Relaxed structures from a DFT study of MoO2Cl2 adsorbed on Ru(0001), with a full layer of H in fcc hollows

They can include metastable forms and reference structures, such as a clean host or a free molecule. Learned potentials proposed many of the starting structures, and made any amorphous part.

A slab (Cl2H16MoO2Ru64), relaxed in r2SCAN+rVV10 with the first 32 atoms held:
85
Lattice="10.788 0 0 -5.394 9.3427 0 0 0 28" pbc="T T F"
Ru 0 1.557 5
Ru 2.697 1.557 5
Ru 5.394 1.557 5
Ru 8.091 1.557 5
Ru -1.349 3.893 5
Ru 1.349 3.893 5
Ru 4.045 3.893 5
Ru 6.743 3.893 5
Ru -2.697 6.229 5
Ru 0 6.229 5
Ru 2.697 6.229 5
Ru 5.394 6.229 5
Ru -4.045 8.564 5
Ru -1.349 8.564 5
Ru 1.349 8.564 5
Ru 4.045 8.564 5
Ru 1.349 0.779 7.126
Ru 4.045 0.779 7.126
Ru 6.743 0.779 7.126
Ru 9.44 0.779 7.126
Ru 0 3.114 7.126
Ru 2.697 3.114 7.126
Ru 5.394 3.114 7.126
Ru 8.091 3.114 7.126
Ru -1.349 5.45 7.126
Ru 1.349 5.45 7.126
Ru 4.045 5.45 7.126
Ru 6.743 5.45 7.126
Ru -2.697 7.786 7.126
Ru 0 7.786 7.126
Ru 2.697 7.786 7.126
Ru 5.394 7.786 7.126
Ru 0.005 1.555 9.234
Ru 2.701 1.554 9.234
Ru 5.399 1.555 9.232
Ru 8.096 1.555 9.231
Ru -1.344 3.89 9.231
Ru 1.354 3.891 9.233
Ru 4.051 3.89 9.231
Ru 6.747 3.89 9.233
Ru -2.692 6.226 9.231
Ru 0.005 6.226 9.232
Ru 2.702 6.226 9.233
Ru 5.399 6.225 9.231
Ru -4.04 8.562 9.234
Ru -1.343 8.562 9.23
Ru 1.354 8.562 9.232
Ru 4.051 8.561 9.233
Ru 1.356 0.775 11.338
Ru 4.054 0.776 11.336
Ru 6.75 0.775 11.337
Ru 9.446 0.775 11.338
Ru 0.007 3.111 11.337
Ru 2.705 3.111 11.338
Ru 5.401 3.11 11.338
Ru 8.1 3.11 11.337
Ru -1.341 5.446 11.337
Ru 1.356 5.446 11.338
Ru 4.054 5.445 11.337
Ru 6.751 5.445 11.336
Ru -2.69 7.781 11.336
Ru 0.009 7.782 11.336
Ru 2.704 7.782 11.338
Ru 5.4 7.782 11.336
H -1.335 2.327 12.376
H 4.052 2.327 12.377
H 6.752 2.33 12.373
H 1.359 2.354 12.364
H -2.687 4.666 12.374
H 0.008 4.667 12.374
H 2.709 4.666 12.374
H 5.405 4.669 12.375
H -4.022 7.003 12.362
H -1.34 7 12.37
H 1.358 7.003 12.374
H 4.051 6.997 12.371
H -2.675 9.325 12.361
H 0.014 9.338 12.37
H 2.707 9.338 12.375
H 5.384 9.33 12.365
O 1.241 0.948 14.644
Cl 5.826 7.224 15.242
Cl -1.476 8.583 15.256
Mo -3.655 9.017 15.622
O 1.537 0.172 17.208

A slab (Cl2H16MoO2Ru64), relaxed in r2SCAN+rVV10 with the first 32 atoms held:
85
Lattice="10.788 0 0 -5.394 9.3427 0 0 0 28" pbc="T T F"
Ru 0 1.557 5
Ru 2.697 1.557 5
Ru 5.394 1.557 5
Ru 8.091 1.557 5
Ru -1.349 3.893 5
Ru 1.349 3.893 5
Ru 4.045 3.893 5
Ru 6.743 3.893 5
Ru -2.697 6.229 5
Ru 0 6.229 5
Ru 2.697 6.229 5
Ru 5.394 6.229 5
Ru -4.045 8.564 5
Ru -1.349 8.564 5
Ru 1.349 8.564 5
Ru 4.045 8.564 5
Ru 1.349 0.779 7.126
Ru 4.045 0.779 7.126
Ru 6.743 0.779 7.126
Ru 9.44 0.779 7.126
Ru 0 3.114 7.126
Ru 2.697 3.114 7.126
Ru 5.394 3.114 7.126
Ru 8.091 3.114 7.126
Ru -1.349 5.45 7.126
Ru 1.349 5.45 7.126
Ru 4.045 5.45 7.126
Ru 6.743 5.45 7.126
Ru -2.697 7.786 7.126
Ru 0 7.786 7.126
Ru 2.697 7.786 7.126
Ru 5.394 7.786 7.126
Ru 0.005 1.554 9.232
Ru 2.702 1.554 9.231
Ru 5.399 1.554 9.231
Ru 8.096 1.554 9.233
Ru -1.344 3.89 9.232
Ru 1.353 3.89 9.231
Ru 4.051 3.89 9.23
Ru 6.747 3.89 9.234
Ru -2.692 6.226 9.229
Ru 0.005 6.226 9.234
Ru 2.702 6.225 9.233
Ru 5.399 6.226 9.232
Ru -4.041 8.562 9.234
Ru -1.343 8.561 9.232
Ru 1.354 8.562 9.233
Ru 4.05 8.561 9.234
Ru 1.355 0.773 11.335
Ru 4.054 0.774 11.337
Ru 6.749 0.775 11.338
Ru 9.448 0.775 11.339
Ru 0.005 3.11 11.336
Ru 2.705 3.109 11.336
Ru 5.403 3.109 11.335
Ru 8.099 3.11 11.339
Ru -1.341 5.445 11.337
Ru 1.356 5.448 11.336
Ru 4.052 5.446 11.336
Ru 6.751 5.447 11.337
Ru -2.689 7.781 11.337
Ru 0.008 7.78 11.339
Ru 2.704 7.78 11.339
Ru 5.402 7.781 11.339
H -1.337 2.329 12.377
H 1.365 2.345 12.361
H 4.043 2.326 12.369
H 6.753 2.33 12.375
H -2.688 4.666 12.374
H -0.002 4.668 12.364
H 2.715 4.657 12.366
H 5.409 4.67 12.365
H -4.035 7.003 12.376
H -1.338 7 12.374
H 1.358 7.004 12.376
H 4.055 7 12.375
H -5.389 9.333 12.373
H -2.678 9.329 12.366
H 0.008 9.338 12.375
H 2.707 9.337 12.373
O 1.21 4.199 14.769
Cl 1.777 1.043 15.195
Cl 4.376 3.739 15.225
Mo 2.232 3.201 15.653
O 1.911 3.493 17.271

A slab (Cl2H16MoO2Ru64), relaxed in r2SCAN+rVV10 with the first 32 atoms held:
85
Lattice="10.788 0 0 -5.394 9.3427 0 0 0 28" pbc="T T F"
Ru 0 1.557 5
Ru 2.697 1.557 5
Ru 5.394 1.557 5
Ru 8.091 1.557 5
Ru -1.349 3.893 5
Ru 1.349 3.893 5
Ru 4.045 3.893 5
Ru 6.743 3.893 5
Ru -2.697 6.229 5
Ru 0 6.229 5
Ru 2.697 6.229 5
Ru 5.394 6.229 5
Ru -4.045 8.564 5
Ru -1.349 8.564 5
Ru 1.349 8.564 5
Ru 4.045 8.564 5
Ru 1.349 0.779 7.126
Ru 4.045 0.779 7.126
Ru 6.743 0.779 7.126
Ru 9.44 0.779 7.126
Ru 0 3.114 7.126
Ru 2.697 3.114 7.126
Ru 5.394 3.114 7.126
Ru 8.091 3.114 7.126
Ru -1.349 5.45 7.126
Ru 1.349 5.45 7.126
Ru 4.045 5.45 7.126
Ru 6.743 5.45 7.126
Ru -2.697 7.786 7.126
Ru 0 7.786 7.126
Ru 2.697 7.786 7.126
Ru 5.394 7.786 7.126
Ru 0.002 1.557 9.224
Ru 2.705 1.554 9.23
Ru 5.398 1.556 9.219
Ru 8.095 1.557 9.231
Ru -1.348 3.893 9.226
Ru 1.351 3.889 9.229
Ru 4.055 3.89 9.226
Ru 6.749 3.888 9.238
Ru -2.689 6.23 9.249
Ru 0 6.225 9.235
Ru 2.701 6.227 9.23
Ru 5.399 6.224 9.224
Ru -4.037 8.558 9.235
Ru 1.351 8.563 9.222
Ru -1.352 8.559 9.261
Ru 4.059 8.558 9.255
Ru 1.35 0.777 11.326
Ru 4.056 0.798 11.341
Ru 6.742 0.776 11.327
Ru 9.439 0.783 11.336
Ru -0.004 3.115 11.335
Ru 2.703 3.117 11.332
Ru 5.384 3.09 11.331
Ru 8.104 3.096 11.329
Ru -1.321 5.439 11.328
Ru 1.35 5.451 11.336
Ru 4.04 5.45 11.324
Ru 0.016 7.78 11.336
Ru 2.693 7.787 11.336
Ru 5.394 7.787 11.304
Ru 6.73 5.486 11.39
Ru -2.726 7.782 11.386
H 5.382 4.614 12.316
H 8.083 4.656 12.302
H -1.219 6.949 12.336
H 2.719 0.246 12.364
H -1.335 2.34 12.386
H 1.34 2.338 12.353
H 4.057 2.343 12.388
H 6.747 2.352 12.37
H 0.018 4.654 12.378
H 2.696 4.671 12.364
H 1.363 6.997 12.384
H 4.04 7.006 12.353
H -5.369 9.338 12.368
H -0.028 9.32 12.377
H 2.702 9.341 12.372
H 6.508 5.824 13.012
O -3.057 7.732 13.526
O -2.474 5.284 14.724
Mo -3.56 6.56 14.709
Cl 5.039 5.975 15.085
Cl -3.307 7.643 16.685

A slab (Cl2H16MoO2Ru64), relaxed in rev-vdW-DF2 with the first 32 atoms held:
85
Lattice="10.8452 0 0 -5.4226 9.3922 0 0 0 28.1484" pbc="T T F"
Ru 0 1.565 5.027
Ru 2.711 1.565 5.027
Ru 5.423 1.565 5.027
Ru 8.134 1.565 5.027
Ru -1.356 3.914 5.027
Ru 1.356 3.914 5.027
Ru 4.066 3.914 5.027
Ru 6.779 3.914 5.027
Ru -2.711 6.262 5.027
Ru 0 6.262 5.027
Ru 2.711 6.262 5.027
Ru 5.423 6.262 5.027
Ru -4.066 8.609 5.027
Ru -1.356 8.609 5.027
Ru 1.356 8.609 5.027
Ru 4.066 8.609 5.027
Ru 1.356 0.783 7.164
Ru 4.066 0.783 7.164
Ru 6.779 0.783 7.164
Ru 9.49 0.783 7.164
Ru 0 3.131 7.164
Ru 2.711 3.131 7.164
Ru 5.423 3.131 7.164
Ru 8.134 3.131 7.164
Ru -1.356 5.479 7.164
Ru 1.356 5.479 7.164
Ru 4.066 5.479 7.164
Ru 6.779 5.479 7.164
Ru -2.711 7.827 7.164
Ru 0 7.827 7.164
Ru 2.711 7.827 7.164
Ru 5.423 7.827 7.164
Ru 0.005 1.562 9.282
Ru 2.716 1.563 9.282
Ru 5.428 1.563 9.28
Ru 8.139 1.563 9.28
Ru -1.351 3.91 9.28
Ru 1.36 3.911 9.28
Ru 4.072 3.911 9.28
Ru 6.784 3.91 9.28
Ru -2.706 6.258 9.279
Ru 0.005 6.258 9.28
Ru 2.717 6.259 9.281
Ru 5.427 6.258 9.28
Ru -4.062 8.607 9.282
Ru -1.35 8.607 9.28
Ru 1.361 8.607 9.28
Ru 4.072 8.607 9.28
Ru 1.361 0.78 11.396
Ru 4.074 0.779 11.393
Ru 6.785 0.779 11.396
Ru 9.496 0.779 11.396
Ru 0.007 3.127 11.396
Ru 2.717 3.127 11.397
Ru 5.43 3.128 11.395
Ru 8.141 3.127 11.396
Ru -1.349 5.475 11.396
Ru 1.362 5.475 11.396
Ru 4.074 5.475 11.396
Ru 6.785 5.474 11.394
Ru -2.704 7.823 11.393
Ru 0.007 7.823 11.396
Ru 2.718 7.823 11.396
Ru 5.428 7.824 11.397
H -1.344 2.342 12.442
H 4.073 2.349 12.435
H 6.785 2.341 12.442
H 1.366 2.357 12.438
H -2.702 4.694 12.442
H 0.008 4.692 12.441
H 2.721 4.69 12.442
H 5.433 4.69 12.442
H -4.064 7.039 12.433
H -1.342 7.037 12.439
H 1.364 7.04 12.441
H 4.077 7.039 12.442
H -2.693 9.38 12.433
H 0.015 9.383 12.438
H 2.719 9.388 12.441
H 5.42 9.379 12.438
O 1.218 0.84 14.834
Cl 4.412 1.111 15.328
Cl -2.933 7.291 15.335
Mo 2.433 0.115 15.764
O 2.031 0.359 17.384

A slab (Cl2H16MoO2Ru64), relaxed in vdW-DF2 with the first 32 atoms held:
85
Lattice="11.1785 0 0 -5.5893 9.6809 0 0 0 29.0136" pbc="T T F"
Ru 0 1.613 5.181
Ru 2.795 1.613 5.181
Ru 5.589 1.613 5.181
Ru 8.384 1.613 5.181
Ru -1.398 4.034 5.181
Ru 1.398 4.034 5.181
Ru 4.191 4.034 5.181
Ru 6.987 4.034 5.181
Ru -2.795 6.455 5.181
Ru 0 6.455 5.181
Ru 2.795 6.455 5.181
Ru 5.589 6.455 5.181
Ru -4.191 8.874 5.181
Ru -1.398 8.874 5.181
Ru 1.398 8.874 5.181
Ru 4.191 8.874 5.181
Ru 1.398 0.807 7.384
Ru 4.191 0.807 7.384
Ru 6.987 0.807 7.384
Ru 9.782 0.807 7.384
Ru 0 3.227 7.384
Ru 2.795 3.227 7.384
Ru 5.589 3.227 7.384
Ru 8.384 3.227 7.384
Ru -1.398 5.647 7.384
Ru 1.398 5.647 7.384
Ru 4.191 5.647 7.384
Ru 6.987 5.647 7.384
Ru -2.795 8.068 7.384
Ru 0 8.068 7.384
Ru 2.795 8.068 7.384
Ru 5.589 8.068 7.384
Ru 0.006 1.611 9.567
Ru 2.8 1.611 9.567
Ru 5.595 1.611 9.564
Ru 8.39 1.611 9.566
Ru -1.392 4.03 9.565
Ru 1.403 4.031 9.566
Ru 4.198 4.031 9.565
Ru 6.993 4.031 9.566
Ru -2.789 6.45 9.565
Ru 0.006 6.451 9.566
Ru 2.8 6.451 9.566
Ru 5.595 6.451 9.565
Ru -4.187 8.872 9.567
Ru -1.391 8.871 9.565
Ru 1.403 8.871 9.566
Ru 4.197 8.871 9.566
Ru 1.402 0.804 11.746
Ru 4.2 0.803 11.742
Ru 6.993 0.804 11.747
Ru 9.788 0.803 11.748
Ru 0.006 3.224 11.747
Ru 2.8 3.225 11.748
Ru 5.596 3.224 11.745
Ru 8.391 3.223 11.748
Ru -1.391 5.644 11.747
Ru 1.404 5.644 11.747
Ru 4.199 5.644 11.747
Ru 6.993 5.643 11.746
Ru -2.787 8.063 11.742
Ru 0.007 8.064 11.747
Ru 2.801 8.064 11.747
Ru 5.595 8.065 11.748
H -1.389 2.416 12.771
H 1.405 2.433 12.764
H 4.195 2.421 12.762
H 6.991 2.416 12.77
H -2.788 4.84 12.77
H 0.005 4.838 12.769
H 2.801 4.837 12.77
H 5.597 4.837 12.77
H -4.191 7.258 12.764
H -1.386 7.255 12.767
H 1.402 7.258 12.769
H 4.199 7.258 12.77
H -2.776 9.672 12.758
H 0.009 9.675 12.768
H 2.799 9.679 12.769
H 5.584 9.669 12.766
O 1.338 0.933 15.24
Cl 4.564 1.289 15.8
Cl -2.892 7.668 15.799
Mo 2.563 0.242 16.223
O 2.122 0.49 17.856
